Relaxed structures: Fm-3m LaSe(100) on Im-3m Ta(110)

5 cells of LaSe(100) on 12 of Ta(110), with [031] along [1-10]; the film is strained by +2.7% and −3.1% in the plane and +0.3% along its normal. The learned potential PET-MAD placed the film on the substrate, for up to three pairs of terminations. DFT then relaxed up to 6 Å on each side of the interface, with the rest of the substrate held and the rest of the film rigid, and the same atoms of each slab alone.

The interface (20 La, 20 Se and 60 Ta atoms), relaxed in r2SCAN+rVV10:
100
Lattice="-7.6072 5.3791 0 -5.7054 -8.0687 0 0 0 34.56" pbc="T T F"
Ta -6.656 -5.382 6.666
Ta -10.459 -2.692 6.666
Ta -7.607 -2.692 6.666
Ta -4.754 -2.692 6.666
Ta -11.41 -0.003 6.666
Ta -8.557 -0.003 6.666
Ta -5.705 -0.003 6.666
Ta -2.852 -0.003 6.666
Ta -9.508 2.687 6.666
Ta -6.656 2.687 6.666
Ta -3.803 2.687 6.666
Ta -7.607 5.377 6.666
Ta -4.754 -6.725 8.872
Ta -8.558 -4.035 8.872
Ta -5.705 -4.035 8.872
Ta -2.852 -4.035 8.872
Ta -9.509 -1.346 8.872
Ta -6.656 -1.346 8.872
Ta -3.803 -1.346 8.872
Ta -0.951 -1.346 8.872
Ta -7.607 1.344 8.872
Ta -4.754 1.344 8.872
Ta -1.902 1.344 8.872
Ta -5.705 4.034 8.872
Ta -6.656 -5.379 11.236
Ta -3.804 -5.379 11.236
Ta -10.46 -2.69 11.236
Ta -7.607 -2.69 11.236
Ta -4.755 -2.69 11.236
Ta -1.902 -2.69 11.236
Ta -8.558 0 11.236
Ta -5.705 0 11.236
Ta -2.853 0 11.236
Ta 0 0 11.236
Ta -6.656 2.69 11.236
Ta -3.804 2.69 11.236
Ta -6.646 -1.357 13.547
Ta -0.965 -1.361 13.522
Ta -12.335 -1.32 13.521
Ta -9.495 -1.329 13.522
Ta -3.814 -1.333 13.547
Ta -5.733 4.009 13.521
Ta -7.622 -6.704 13.566
Ta -8.543 -4.054 13.566
Ta -5.7 -4.049 13.568
Ta -10.463 1.328 13.604
Ta -7.604 1.361 13.604
Ta -4.76 1.359 13.568
Ta -5.736 -8.006 15.595
Ta -10.429 -2.754 15.595
Ta -7.523 -2.669 15.806
Ta -4.657 -2.694 15.755
Ta -8.662 -0.009 15.822
Ta -5.803 0.004 15.755
Ta -2.936 -0.022 15.806
Ta -9.405 2.697 15.822
Ta -6.692 -5.33 15.884
Ta -3.768 2.639 15.885
Ta -11.466 -0.094 16.055
Ta -6.601 2.782 16.055
Se -3.062 -1.622 18.186
Se -7.399 -1.07 18.187
Se -8.083 -5.38 18.48
La -9.893 -2.925 18.452
La -0.568 0.234 18.453
La -5.639 -3.46 18.64
La -4.822 0.769 18.64
La -9.035 1.344 18.718
Se -11.515 -0.449 18.754
Se -6.554 3.136 18.753
La -8.083 -5.38 21.596
Se -9.785 -2.953 21.597
La -3.151 -1.626 21.591
La -7.309 -1.066 21.591
Se -0.675 0.26 21.597
Se -5.628 -3.498 21.687
La -11.514 -0.53 21.686
Se -4.832 0.805 21.687
Se -9.034 1.343 21.722
La -6.554 3.216 21.685
Se -8.083 -5.38 24.666
La -5.61 -3.497 24.712
La -9.794 -2.959 24.712
Se -3.138 -1.615 24.666
Se -7.322 -1.077 24.666
Se -11.506 -0.539 24.666
La -0.665 0.268 24.712
La -4.849 0.806 24.712
La -9.033 1.344 24.712
Se -6.561 3.226 24.666
La -8.083 -5.377 27.569
La -3.138 -1.611 27.569
La -7.322 -1.074 27.569
La -11.506 -0.536 27.569
La -6.561 3.23 27.569
Se -5.609 -3.495 27.871
Se -9.793 -2.957 27.871
Se -0.665 0.27 27.871
Se -4.848 0.808 27.871
Se -9.033 1.346 27.871

The strained slab of Fm-3m LaSe(100) alone (20 La and 20 Se atoms), relaxed in r2SCAN+rVV10:
40
Lattice="-7.6072 5.3791 0 -5.7054 -8.0687 0 0 0 22.4" pbc="T T F"
Se -8.081 -5.378 6.469
Se -3.136 -1.613 6.469
Se -7.32 -1.075 6.469
Se -11.504 -0.537 6.469
Se -6.56 3.228 6.469
La -5.609 -3.496 6.785
La -9.793 -2.958 6.785
La -0.664 0.269 6.785
La -4.848 0.807 6.785
La -9.032 1.345 6.785
La -8.081 -5.38 9.611
La -3.136 -1.615 9.611
La -7.32 -1.077 9.611
La -11.504 -0.539 9.611
La -6.56 3.227 9.611
Se -5.609 -3.497 9.723
Se -9.793 -2.959 9.723
Se -0.664 0.268 9.723
Se -4.848 0.806 9.723
Se -9.032 1.344 9.723
Se -8.079 -5.381 12.688
La -5.607 -3.497 12.734
La -9.79 -2.959 12.734
Se -3.135 -1.615 12.688
Se -7.319 -1.078 12.688
Se -11.503 -0.54 12.688
La -0.662 0.268 12.734
La -4.846 0.806 12.734
La -9.03 1.344 12.734
Se -6.558 3.226 12.688
La -8.079 -5.377 15.591
La -3.135 -1.612 15.591
La -7.319 -1.074 15.591
La -11.503 -0.536 15.591
La -6.558 3.229 15.591
Se -5.606 -3.495 15.894
Se -9.79 -2.958 15.894
Se -0.661 0.27 15.894
Se -4.845 0.808 15.894
Se -9.029 1.346 15.894
